Relaxed structures from a DFT study of these cases:
- MoO2Cl2 adsorbed on a full inhibitor layer of methanethiol (bound by MeSH → CH3S* + ½ H2; 7.8 per nm²) on bare Mo(110)
- the reaction MoO2Cl2 → MoOCl2* + O* at a full inhibitor layer of methanethiol (bound by MeSH → CH3S* + ½ H2; 7.8 per nm²) on bare Mo(110)
- the reaction MoO2Cl2 → MoO2Cl* + Cl* at a full inhibitor layer of methanethiol (bound by MeSH → CH3S* + ½ H2; 7.8 per nm²) on bare Mo(110)
- the reaction [CH3S]* + MoO2Cl2 → Cl* + [CH3S]MoO2Cl at a full inhibitor layer of methanethiol (bound by MeSH → CH3S* + ½ H2; 7.8 per nm²) on bare Mo(110)
- MoO2Cl2 adsorbed on a full inhibitor layer of methanethiol (bound by MeSH → CH3S* + ½ H2; 7.8 per nm²), less one molecule per cell, on bare Mo(110)
- the reaction MoO2Cl2 → MoOCl2* + O* at a full inhibitor layer of methanethiol (bound by MeSH → CH3S* + ½ H2; 7.8 per nm²), less one molecule per cell, on bare Mo(110)
- the reaction MoO2Cl2 → MoO2Cl* + Cl* at a full inhibitor layer of methanethiol (bound by MeSH → CH3S* + ½ H2; 7.8 per nm²), less one molecule per cell, on bare Mo(110)
- the reaction [CH3S]* + MoO2Cl2 → Cl* + [CH3S]MoO2Cl at a full inhibitor layer of methanethiol (bound by MeSH → CH3S* + ½ H2; 7.8 per nm²), less one molecule per cell, on bare Mo(110)

They can include metastable forms and reference structures, such as a clean host or a free molecule. Learned potentials proposed many of the starting structures, and made any amorphous part.

A slab (C12Cl2H36Mo89O2S12), relaxed in r2SCAN+rVV10 with the first 44 atoms held:
153
Lattice="12.9631 0 0 -6.1003 11.8623 0 0 0 27.5" pbc="T T F"
Mo 6.482 0 6
Mo 9.15 0.539 6
Mo 11.819 1.078 6
Mo 1.525 1.618 6
Mo 4.194 2.157 6
Mo 6.863 2.696 6
Mo 9.532 3.235 6
Mo -0.762 3.774 6
Mo 1.906 4.314 6
Mo 4.575 4.853 6
Mo 7.244 5.392 6
Mo -3.05 5.931 6
Mo -0.381 6.47 6
Mo 2.288 7.01 6
Mo 4.957 7.549 6
Mo 7.625 8.088 6
Mo -2.669 8.627 6
Mo 0 9.166 6
Mo 2.669 9.706 6
Mo 5.338 10.245 6
Mo -4.957 10.784 6
Mo -2.288 11.323 6
Mo 0 0 8.223
Mo 2.669 0.539 8.223
Mo 5.338 1.078 8.223
Mo 8.007 1.618 8.223
Mo 10.676 2.157 8.223
Mo 0.381 2.696 8.223
Mo 3.05 3.235 8.223
Mo 5.719 3.774 8.223
Mo 8.388 4.314 8.223
Mo -1.906 4.853 8.223
Mo 0.763 5.392 8.223
Mo 3.431 5.931 8.223
Mo 6.1 6.47 8.223
Mo 8.769 7.01 8.223
Mo -1.525 7.549 8.223
Mo 1.144 8.088 8.223
Mo 3.813 8.627 8.223
Mo 6.482 9.166 8.223
Mo -3.813 9.706 8.223
Mo -1.144 10.245 8.223
Mo 1.525 10.784 8.223
Mo 4.194 11.323 8.223
Mo 11.837 1.053 10.416
Mo 1.53 1.608 10.433
Mo 4.184 2.153 10.441
Mo 9.518 3.244 10.393
Mo 1.869 4.317 10.439
Mo 4.609 4.837 10.42
Mo 2.305 6.987 10.416
Mo 4.96 7.54 10.437
Mo 7.615 8.084 10.441
Mo -0.014 9.175 10.393
Mo 5.301 10.246 10.443
Mo -4.923 10.767 10.417
Mo -2.3 11.362 10.45
Mo 6.526 0.006 10.477
Mo 9.155 0.543 10.532
Mo 6.859 2.656 10.457
Mo -0.756 3.763 10.492
Mo 7.232 5.431 10.453
Mo -3.006 5.937 10.479
Mo -0.378 6.475 10.534
Mo -2.672 8.587 10.455
Mo 2.676 9.694 10.494
Mo 0.01 0.015 12.515
Mo 3.04 3.218 12.527
Mo 8.315 4.325 12.478
Mo 3.436 5.943 12.513
Mo 6.473 9.148 12.529
Mo -1.218 10.261 12.476
Mo 5.681 3.829 12.633
Mo -3.846 9.761 12.628
Mo 8.063 1.717 12.731
Mo 10.718 2.135 12.652
Mo 0.369 2.724 12.652
Mo -2.004 4.837 12.707
Mo -1.472 7.649 12.729
Mo 1.184 8.071 12.654
Mo 3.797 8.654 12.664
Mo 1.43 10.774 12.699
Mo 2.651 0.492 12.775
Mo 5.365 1.129 12.769
Mo 0.782 5.312 12.785
Mo 6.086 6.421 12.779
Mo 8.795 7.063 12.768
Mo 4.214 11.237 12.791
S 11.671 0.706 14.334
S 9.414 3.251 14.323
S 2.147 6.646 14.341
S -0.14 9.176 14.318
S 3.797 1.937 14.385
S 7.23 7.867 14.387
S 7.014 0.497 14.462
S -2.516 6.43 14.462
S 5.362 5.03 14.749
S -4.176 10.962 14.738
S 0.099 3.954 14.751
S 3.533 9.885 14.776
H 2.393 4.06 15.577
H 7.648 5.166 15.574
H 5.817 9.974 15.649
H -1.903 11.109 15.586
C 6.725 4.726 15.947
H 6.85 3.647 16.031
C 1.435 3.739 15.982
C 4.857 9.624 16.023
C -2.834 10.688 15.963
C 11.931 0.837 16.131
C 9.786 3.256 16.123
C 2.417 6.785 16.145
C 0.232 9.191 16.117
H -2.718 9.611 16.082
C 7.43 0.656 16.24
C 4.077 1.943 16.195
H 1.472 2.678 16.224
H 10.81 3.608 16.241
C -2.084 6.576 16.237
C 7.531 7.86 16.198
H 4.902 8.554 16.211
H 1.249 9.568 16.219
H 8.44 0.257 16.348
H -1.071 6.185 16.335
H 12.771 0.189 16.376
H 4.938 1.316 16.404
H -0.789 1.87 16.364
H 3.242 6.114 16.385
H 8.372 7.205 16.401
H 2.681 7.819 16.354
H 7.387 1.702 16.537
H 9.686 2.247 16.507
H 4.269 2.976 16.483
H -2.138 7.619 16.541
H 0.154 8.18 16.502
H 7.758 8.886 16.485
H 9.079 3.918 16.616
H -0.487 9.84 16.612
H 11.028 0.529 16.654
H 3.195 1.559 16.7
H 1.515 6.492 16.678
H 6.64 7.505 16.71
H 6.734 0.065 16.832
H -2.765 5.969 16.832
H 1.182 4.301 16.879
H 6.456 5.142 16.92
H 4.591 10.143 16.945
H -3.126 11.145 16.91
O 1.506 0.883 18.185
O -0.436 2.919 18.585
Mo 0.975 2.169 19.178
Cl 2.67 3.708 19.383
Cl 0.662 1.452 21.32

A slab (C12Cl2H36Mo89O2S12), relaxed in r2SCAN+rVV10 with the first 44 atoms held:
153
Lattice="12.9631 0 0 -6.1003 11.8623 0 0 0 27.5" pbc="T T F"
Mo 6.482 0 6
Mo 9.15 0.539 6
Mo 11.819 1.078 6
Mo 1.525 1.618 6
Mo 4.194 2.157 6
Mo 6.863 2.696 6
Mo 9.532 3.235 6
Mo -0.762 3.774 6
Mo 1.906 4.314 6
Mo 4.575 4.853 6
Mo 7.244 5.392 6
Mo -3.05 5.931 6
Mo -0.381 6.47 6
Mo 2.288 7.01 6
Mo 4.957 7.549 6
Mo 7.625 8.088 6
Mo -2.669 8.627 6
Mo 0 9.166 6
Mo 2.669 9.706 6
Mo 5.338 10.245 6
Mo -4.957 10.784 6
Mo -2.288 11.323 6
Mo 0 0 8.223
Mo 2.669 0.539 8.223
Mo 5.338 1.078 8.223
Mo 8.007 1.618 8.223
Mo 10.676 2.157 8.223
Mo 0.381 2.696 8.223
Mo 3.05 3.235 8.223
Mo 5.719 3.774 8.223
Mo 8.388 4.314 8.223
Mo -1.906 4.853 8.223
Mo 0.763 5.392 8.223
Mo 3.431 5.931 8.223
Mo 6.1 6.47 8.223
Mo 8.769 7.01 8.223
Mo -1.525 7.549 8.223
Mo 1.144 8.088 8.223
Mo 3.813 8.627 8.223
Mo 6.482 9.166 8.223
Mo -3.813 9.706 8.223
Mo -1.144 10.245 8.223
Mo 1.525 10.784 8.223
Mo 4.194 11.323 8.223
Mo 6.51 0.005 10.446
Mo 11.846 1.068 10.418
Mo 4.175 2.153 10.443
Mo 9.509 3.243 10.405
Mo 1.86 4.314 10.446
Mo 4.608 4.832 10.415
Mo -3.023 5.935 10.445
Mo 2.313 7.001 10.418
Mo 7.603 8.085 10.438
Mo -0.02 9.176 10.406
Mo 5.291 10.245 10.449
Mo -4.922 10.762 10.412
Mo 9.167 0.554 10.517
Mo 1.525 1.617 10.451
Mo 6.857 2.661 10.459
Mo -0.749 3.763 10.501
Mo 7.234 5.426 10.46
Mo -0.364 6.485 10.515
Mo 4.955 7.55 10.452
Mo -2.675 8.593 10.456
Mo 2.682 9.695 10.504
Mo -2.295 11.357 10.46
Mo 3.036 3.216 12.544
Mo 8.342 4.293 12.517
Mo 3.448 5.899 12.484
Mo 6.47 9.146 12.545
Mo -1.184 10.228 12.519
Mo -6.077 11.826 12.482
Mo 5.685 3.823 12.624
Mo -1.936 4.898 12.588
Mo -3.842 9.751 12.617
Mo 1.498 10.831 12.591
Mo 10.608 2.218 12.681
Mo 0.306 2.737 12.742
Mo 0.846 5.408 12.745
Mo -1.537 7.578 12.735
Mo 1.079 8.147 12.686
Mo 3.737 8.669 12.747
Mo 4.283 11.341 12.749
Mo 2.66 0.48 12.765
Mo 5.351 1.098 12.765
Mo 7.993 1.643 12.75
Mo 6.089 6.411 12.767
Mo 8.771 7.035 12.759
S 11.95 1.047 14.293
S 2.417 6.975 14.305
S 3.79 1.916 14.38
S 9.173 3.068 14.399
S -2.618 6.292 14.444
S 7.219 7.844 14.385
S -0.372 8.982 14.397
S 6.926 0.344 14.478
S 5.364 5.015 14.741
S -4.178 10.946 14.729
S 0.179 4.185 14.765
S 3.605 10.118 14.773
H 2.497 4.19 15.523
H 7.635 5.123 15.62
H 5.913 10.154 15.587
H -1.91 11.036 15.617
C 1.537 3.925 15.965
C 6.687 4.732 15.985
C 4.952 9.825 15.983
C -2.869 10.683 15.993
C 12.172 1.069 16.1
H 6.776 3.655 16.125
C 2.64 7.021 16.116
C 7.327 0.628 16.245
C 4.045 1.93 16.192
H 1.523 2.873 16.24
C 9.696 3.129 16.158
H 10.677 3.606 16.177
C -2.268 6.587 16.203
C 7.458 7.84 16.201
H 4.98 8.756 16.178
C 0.109 9 16.168
H 1.079 9.495 16.212
H -2.81 9.612 16.182
H 0.097 0.468 16.296
H 3.527 6.419 16.316
H 8.353 0.282 16.375
H 4.833 1.226 16.435
H -0.658 2.094 16.434
H -1.239 6.269 16.366
H 8.262 7.156 16.448
H -2.387 7.641 16.444
H 2.789 8.058 16.406
H 7.237 1.684 16.491
H 4.329 2.947 16.461
H 7.709 8.86 16.488
H 11.298 0.622 16.567
H 9.757 2.122 16.557
H 1.767 6.6 16.607
H 0.168 7.987 16.555
H 3.117 1.652 16.685
H 8.971 3.713 16.721
H 6.535 7.524 16.679
H -0.639 9.565 16.721
H -2.935 5.979 16.811
H 6.658 0.028 16.862
H 1.329 4.524 16.85
H 6.408 5.2 16.93
H 4.716 10.349 16.911
H -3.144 11.199 16.915
O 0.095 6.062 18.326
O -0.602 3.309 18.394
Mo -0.717 4.817 19.176
Cl 10.027 5.342 19.492
Cl 0.05 4.677 21.32

A slab (C12Cl2H36Mo89O2S12, net moment 0.7 μB), relaxed in r2SCAN+rVV10 with the first 44 atoms held:
153
Lattice="12.9631 0 0 -6.1003 11.8623 0 0 0 27.5" pbc="T T F"
Mo 6.482 0 6
Mo 9.15 0.539 6
Mo 11.819 1.078 6
Mo 1.525 1.618 6
Mo 4.194 2.157 6
Mo 6.863 2.696 6
Mo 9.532 3.235 6
Mo -0.762 3.774 6
Mo 1.906 4.314 6
Mo 4.575 4.853 6
Mo 7.244 5.392 6
Mo -3.05 5.931 6
Mo -0.381 6.47 6
Mo 2.288 7.01 6
Mo 4.957 7.549 6
Mo 7.625 8.088 6
Mo -2.669 8.627 6
Mo 0 9.166 6
Mo 2.669 9.706 6
Mo 5.338 10.245 6
Mo -4.957 10.784 6
Mo -2.288 11.323 6
Mo 0 0 8.223
Mo 2.669 0.539 8.223
Mo 5.338 1.078 8.223
Mo 8.007 1.618 8.223
Mo 10.676 2.157 8.223
Mo 0.381 2.696 8.223
Mo 3.05 3.235 8.223
Mo 5.719 3.774 8.223
Mo 8.388 4.314 8.223
Mo -1.906 4.853 8.223
Mo 0.763 5.392 8.223
Mo 3.431 5.931 8.223
Mo 6.1 6.47 8.223
Mo 8.769 7.01 8.223
Mo -1.525 7.549 8.223
Mo 1.144 8.088 8.223
Mo 3.813 8.627 8.223
Mo 6.482 9.166 8.223
Mo -3.813 9.706 8.223
Mo -1.144 10.245 8.223
Mo 1.525 10.784 8.223
Mo 4.194 11.323 8.223
Mo 11.837 1.053 10.417
Mo 1.53 1.609 10.432
Mo 4.183 2.154 10.441
Mo 9.518 3.244 10.393
Mo 1.869 4.317 10.438
Mo 4.609 4.837 10.419
Mo 2.305 6.987 10.416
Mo 4.96 7.54 10.437
Mo 7.615 8.084 10.441
Mo -0.014 9.175 10.393
Mo 5.301 10.246 10.443
Mo -4.923 10.767 10.416
Mo -2.299 11.363 10.448
Mo 6.527 0.006 10.478
Mo 9.154 0.543 10.532
Mo 6.859 2.656 10.457
Mo -0.756 3.763 10.492
Mo 7.233 5.431 10.452
Mo -3.005 5.936 10.48
Mo -0.378 6.475 10.534
Mo -2.672 8.586 10.455
Mo 2.676 9.694 10.495
Mo 0.011 0.014 12.515
Mo 3.04 3.218 12.527
Mo 8.315 4.325 12.478
Mo 3.436 5.943 12.514
Mo 6.473 9.148 12.528
Mo -1.219 10.261 12.475
Mo 5.682 3.828 12.633
Mo -3.845 9.76 12.627
Mo 8.064 1.719 12.732
Mo 10.718 2.136 12.652
Mo 0.369 2.724 12.652
Mo -2.005 4.837 12.71
Mo -1.471 7.651 12.73
Mo 1.186 8.071 12.655
Mo 3.798 8.654 12.664
Mo 1.43 10.774 12.701
Mo 2.651 0.492 12.774
Mo 5.366 1.129 12.77
Mo 0.782 5.313 12.783
Mo 6.086 6.421 12.779
Mo 8.795 7.063 12.77
Mo 4.214 11.237 12.792
S 11.669 0.706 14.334
S 9.417 3.253 14.325
S 2.146 6.646 14.343
S -0.139 9.179 14.318
S 3.796 1.936 14.386
S 7.228 7.867 14.389
S 7.015 0.5 14.462
S -2.515 6.433 14.462
S 0.1 3.956 14.746
S 5.363 5.03 14.747
S -4.176 10.962 14.734
S 3.534 9.885 14.774
H 2.393 4.066 15.564
H 7.646 5.166 15.578
H -1.908 11.11 15.591
H 5.814 9.973 15.653
C 6.721 4.726 15.948
H 6.845 3.647 16.032
C 1.438 3.742 15.972
C 4.853 9.624 16.024
C -2.84 10.691 15.965
C 11.926 0.835 16.129
C 9.784 3.252 16.125
C 2.413 6.782 16.146
C 0.228 9.189 16.118
H -2.726 9.614 16.086
C 7.423 0.654 16.242
C 4.071 1.944 16.196
H 1.475 2.68 16.211
C -2.092 6.572 16.239
C 7.527 7.862 16.2
H 4.897 8.553 16.213
H 1.245 9.565 16.225
H 10.807 3.604 16.251
H -1.082 6.175 16.342
H 12.768 0.19 16.377
H 8.431 0.253 16.354
H 4.933 1.32 16.406
H -0.797 1.868 16.368
H 3.236 6.111 16.389
H 8.368 7.208 16.404
H 2.676 7.816 16.357
H 7.38 1.699 16.541
H 9.684 2.241 16.506
H 4.26 2.978 16.485
H -2.144 7.614 16.546
H 0.148 8.177 16.5
H 7.753 8.889 16.487
H 11.023 0.524 16.65
H 9.075 3.911 16.62
H -0.492 9.837 16.612
H 3.189 1.559 16.701
H 1.51 6.489 16.677
H 6.637 7.508 16.711
H 6.723 0.062 16.829
H -2.778 5.966 16.829
H 1.185 4.299 16.872
H 6.449 5.141 16.92
H 4.586 10.142 16.946
H -3.14 11.152 16.908
O 1.516 0.867 18.119
O -0.447 2.93 18.528
Mo 0.966 2.159 19.108
Cl 2.678 3.7 19.334
Cl 0.704 1.48 21.28

A slab (C12Cl2H36Mo89O2S12), relaxed in r2SCAN+rVV10 with the first 44 atoms held:
153
Lattice="12.9631 0 0 -6.1003 11.8623 0 0 0 27.5" pbc="T T F"
Mo 6.482 0 6
Mo 9.15 0.539 6
Mo 11.819 1.078 6
Mo 1.525 1.618 6
Mo 4.194 2.157 6
Mo 6.863 2.696 6
Mo 9.532 3.235 6
Mo -0.762 3.774 6
Mo 1.906 4.314 6
Mo 4.575 4.853 6
Mo 7.244 5.392 6
Mo -3.05 5.931 6
Mo -0.381 6.47 6
Mo 2.288 7.01 6
Mo 4.957 7.549 6
Mo 7.625 8.088 6
Mo -2.669 8.627 6
Mo 0 9.166 6
Mo 2.669 9.706 6
Mo 5.338 10.245 6
Mo -4.957 10.784 6
Mo -2.288 11.323 6
Mo 0 0 8.223
Mo 2.669 0.539 8.223
Mo 5.338 1.078 8.223
Mo 8.007 1.618 8.223
Mo 10.676 2.157 8.223
Mo 0.381 2.696 8.223
Mo 3.05 3.235 8.223
Mo 5.719 3.774 8.223
Mo 8.388 4.314 8.223
Mo -1.906 4.853 8.223
Mo 0.763 5.392 8.223
Mo 3.431 5.931 8.223
Mo 6.1 6.47 8.223
Mo 8.769 7.01 8.223
Mo -1.525 7.549 8.223
Mo 1.144 8.088 8.223
Mo 3.813 8.627 8.223
Mo 6.482 9.166 8.223
Mo -3.813 9.706 8.223
Mo -1.144 10.245 8.223
Mo 1.525 10.784 8.223
Mo 4.194 11.323 8.223
Mo 11.838 1.087 10.429
Mo 1.528 1.605 10.439
Mo 4.182 2.177 10.434
Mo 1.869 4.313 10.435
Mo 4.612 4.843 10.439
Mo -3.03 5.928 10.394
Mo 2.308 7.016 10.429
Mo 4.957 7.536 10.431
Mo 7.607 8.11 10.419
Mo 5.295 10.252 10.428
Mo -4.922 10.778 10.448
Mo 0.391 11.859 10.408
Mo 9.157 0.571 10.479
Mo 6.846 2.684 10.527
Mo 9.491 3.235 10.464
Mo -0.742 3.738 10.455
Mo 7.245 5.404 10.491
Mo -0.364 6.501 10.479
Mo -2.684 8.605 10.507
Mo -0.039 9.161 10.461
Mo 2.682 9.671 10.45
Mo -2.287 11.323 10.503
Mo 12.931 0 12.505
Mo 3.016 3.212 12.546
Mo -1.868 4.882 12.476
Mo 3.423 5.931 12.49
Mo 6.421 9.145 12.522
Mo 1.539 10.799 12.481
Mo 8.425 4.324 12.642
Mo -1.14 10.239 12.64
Mo 2.669 0.556 12.664
Mo 5.29 1.074 12.712
Mo 5.683 3.858 12.727
Mo 0.809 5.405 12.666
Mo 6.103 6.472 12.65
Mo 8.744 7.006 12.663
Mo 4.234 11.335 12.652
Mo 7.971 1.561 12.757
Mo 10.61 2.159 12.759
Mo 0.352 2.765 12.769
Mo -1.565 7.513 12.753
Mo 1.078 8.088 12.76
Mo 3.77 8.694 12.763
Mo -3.887 9.792 12.767
S -2.83 5.972 14.34
S 7.755 8.375 14.325
S 6.77 0.064 14.365
S 12.174 1.256 14.357
S 4.394 2.546 14.376
S 2.665 7.158 14.351
S 9.052 2.775 14.504
S -0.453 8.684 14.539
S 0.308 4.286 14.789
S 3.74 10.22 14.774
S -3.999 11.318 14.778
Cl 6.01 5.366 14.889
H 2.62 4.503 15.535
H 6.059 10.423 15.505
H -1.772 11.698 15.649
C 1.724 4.02 15.923
C 5.159 9.954 15.902
H 1.901 2.947 16.011
H -0.287 6.792 16.04
H 5.316 8.882 16.011
C -2.639 11.145 15.993
H 9.324 1.044 16.147
C 9.922 5.567 16.118
C 8.028 8.272 16.127
H -2.376 10.095 16.101
C -0.624 1.371 16.169
C 9.091 2.106 16.211
H 5.888 2.637 16.237
C 4.802 2.651 16.156
C 2.865 7.282 16.157
C -0.447 7.861 16.188
C 0.722 11.581 16.164
H -2.283 4.812 16.331
H 8.912 5.182 16.257
H -3.859 8.246 16.285
H 0.063 10.733 16.338
H 0.361 0.97 16.408
H -0.703 2.421 16.448
H 3.873 6.935 16.38
H 2.736 8.326 16.441
H 1.751 11.305 16.385
H 4.414 3.591 16.542
H 7.545 7.367 16.498
H 11.562 0.771 16.632
H 2.14 6.635 16.643
H 7.601 9.159 16.588
H 6.5 0.583 16.739
H 4.348 1.809 16.675
H 8.119 2.275 16.67
H -2.878 6.447 16.732
H -1.409 8.047 16.664
H 9.855 2.639 16.774
H 0.349 8.298 16.789
H 1.473 4.431 16.902
H 4.903 10.373 16.878
H -2.99 11.538 16.949
S 7.104 4.527 18.331
O 3.881 5.012 18.289
Cl 5.598 7.825 18.868
Mo 5.212 5.574 19.204
H 9.305 4.588 19.261
C 8.365 5.068 19.535
H 8.484 6.15 19.498
H 8.08 4.761 20.54
O 5.151 5.192 20.855

A slab (C12Cl2H36Mo89O2S12), relaxed in r2SCAN+rVV10 with the first 44 atoms held:
153
Lattice="12.9631 0 0 -6.1003 11.8623 0 0 0 27.5" pbc="T T F"
Mo 6.482 0 6
Mo 9.15 0.539 6
Mo 11.819 1.078 6
Mo 1.525 1.618 6
Mo 4.194 2.157 6
Mo 6.863 2.696 6
Mo 9.532 3.235 6
Mo -0.762 3.774 6
Mo 1.906 4.314 6
Mo 4.575 4.853 6
Mo 7.244 5.392 6
Mo -3.05 5.931 6
Mo -0.381 6.47 6
Mo 2.288 7.01 6
Mo 4.957 7.549 6
Mo 7.625 8.088 6
Mo -2.669 8.627 6
Mo 0 9.166 6
Mo 2.669 9.706 6
Mo 5.338 10.245 6
Mo -4.957 10.784 6
Mo -2.288 11.323 6
Mo 0 0 8.223
Mo 2.669 0.539 8.223
Mo 5.338 1.078 8.223
Mo 8.007 1.618 8.223
Mo 10.676 2.157 8.223
Mo 0.381 2.696 8.223
Mo 3.05 3.235 8.223
Mo 5.719 3.774 8.223
Mo 8.388 4.314 8.223
Mo -1.906 4.853 8.223
Mo 0.763 5.392 8.223
Mo 3.431 5.931 8.223
Mo 6.1 6.47 8.223
Mo 8.769 7.01 8.223
Mo -1.525 7.549 8.223
Mo 1.144 8.088 8.223
Mo 3.813 8.627 8.223
Mo 6.482 9.166 8.223
Mo -3.813 9.706 8.223
Mo -1.144 10.245 8.223
Mo 1.525 10.784 8.223
Mo 4.194 11.323 8.223
Mo 11.849 1.066 10.403
Mo 1.526 1.615 10.444
Mo 4.172 2.152 10.426
Mo 9.521 3.252 10.396
Mo 1.855 4.307 10.434
Mo 4.607 4.818 10.4
Mo 7.23 5.434 10.444
Mo 2.313 6.982 10.388
Mo 4.951 7.542 10.45
Mo 7.601 8.09 10.435
Mo 0.017 9.18 10.435
Mo -4.926 10.764 10.406
Mo -2.291 11.352 10.442
Mo 6.521 0.013 10.475
Mo 6.849 2.658 10.471
Mo -0.754 3.762 10.502
Mo -3.012 5.945 10.473
Mo -0.394 6.466 10.512
Mo -2.674 8.593 10.458
Mo 2.689 9.7 10.526
Mo 5.296 10.241 10.452
Mo 9.14 0.526 10.567
Mo 3.068 3.219 12.541
Mo 8.329 4.349 12.46
Mo 3.412 5.876 12.48
Mo 6.476 9.153 12.537
Mo -1.188 10.273 12.486
Mo -6.07 11.852 12.487
Mo 5.678 3.8 12.603
Mo 1.146 8.009 12.571
Mo -3.856 9.755 12.606
Mo 2.673 0.483 12.743
Mo 8.052 1.726 12.731
Mo 10.692 2.195 12.657
Mo 0.338 2.728 12.71
Mo -2 4.887 12.704
Mo 0.805 5.353 12.722
Mo 6.075 6.39 12.722
Mo -1.464 7.656 12.745
Mo 3.75 8.595 12.729
Mo 4.297 11.36 12.723
Mo 5.348 1.11 12.758
Mo 8.772 7.08 12.783
Mo 1.455 10.674 13.038
S 11.857 0.898 14.332
S 9.313 3.219 14.32
S -0.062 9.125 14.329
S 3.742 1.918 14.399
S 2.59 6.95 14.396
S 7.132 7.813 14.382
S 6.92 0.621 14.477
S -2.582 6.456 14.455
S 3.329 10.149 14.515
S -4.12 10.907 14.729
S 0.14 4.152 14.76
Cl 5.867 4.775 14.872
H 2.438 4.233 15.584
H -1.828 10.937 15.579
H -2.658 9.404 15.884
C -2.766 10.486 15.903
C 1.451 4.273 16.041
H 4.253 7.642 15.975
C 12.249 1.07 16.115
C 9.558 3.074 16.131
C 3.382 6.999 16.061
C 0.207 8.736 16.117
C 3.562 1.803 16.214
H 0.251 7.653 16.216
C 7.199 7.668 16.193
H 0.169 0.451 16.279
C 6.86 0.949 16.266
H -0.504 2.123 16.294
H 3.684 5.986 16.32
C -2.493 6.466 16.28
H 4.878 10.275 16.34
C 3.798 10.407 16.269
H 2.517 1.575 16.418
H 6.513 1.974 16.408
H 9.622 2.02 16.388
H 10.491 3.58 16.376
H 1.151 9.189 16.41
H -1.563 5.965 16.55
H 7.339 6.618 16.451
H 8.027 8.283 16.542
H 4.194 1.005 16.586
H 3.848 2.76 16.65
H 8.706 3.552 16.617
H 1.323 5.221 16.563
H 6.264 8.031 16.614
H 3.52 11.419 16.559
H 6.181 0.236 16.731
H 11.418 0.73 16.726
H 7.858 0.824 16.681
H 9.614 5.919 16.672
H -2.502 7.489 16.65
H -0.613 9.151 16.7
H 1.332 3.462 16.758
H 2.681 7.389 16.798
H 3.293 9.68 16.903
H -3.038 10.823 16.905
O 4.135 4.406 18.069
S 7.404 4.83 18.657
H 7.181 2.416 18.92
Cl 4.976 7.501 19.067
Mo 5.163 5.192 19.196
H 8.827 2.999 19.266
C 7.764 3.198 19.406
H 7.531 3.221 20.468
O 4.97 4.602 20.776
